Relaxed crystal structures

LiIn3P2S2 (P-4m2), relaxed in r2SCAN+rVV10:
{"group": "P-4m2", "cell": {"a": 4.097, "c": 11.406}, "sites": [["Li", "1a", 0, 0, 0], ["In", "2f", 0.5, 0.5, 0.2387], ["In", "1d", 0, 0, 0.5], ["P", "2g", 0, 0.5, 0.6309], ["S", "2g", 0, 0.5, 0.1131]]}

KIn2PS2 (P-4m2), relaxed in r2SCAN+rVV10:
{"group": "P-4m2", "cell": {"a": 3.975, "c": 9.855}, "sites": [["K", "1d", 0, 0, 0.5], ["In", "2g", 0, 0.5, 0.1556], ["P", "1a", 0, 0, 0], ["S", "2f", 0.5, 0.5, 0.31]]}

LiIn2PS2 (P-4m2), relaxed in r2SCAN+rVV10:
{"group": "P-4m2", "cell": {"a": 4.058, "c": 17.05}, "sites": [["In", "1a", 0, 0, 0], ["P", "2g", 0, 0.5, 0.0884], ["In", "2f", 0.5, 0.5, 0.1766], ["S", "2g", 0, 0.5, 0.7384], ["Li", "2e", 0, 0, 0.3388], ["S", "2g", 0, 0.5, 0.4156], ["In", "1c", 0.5, 0.5, 0.5]]}
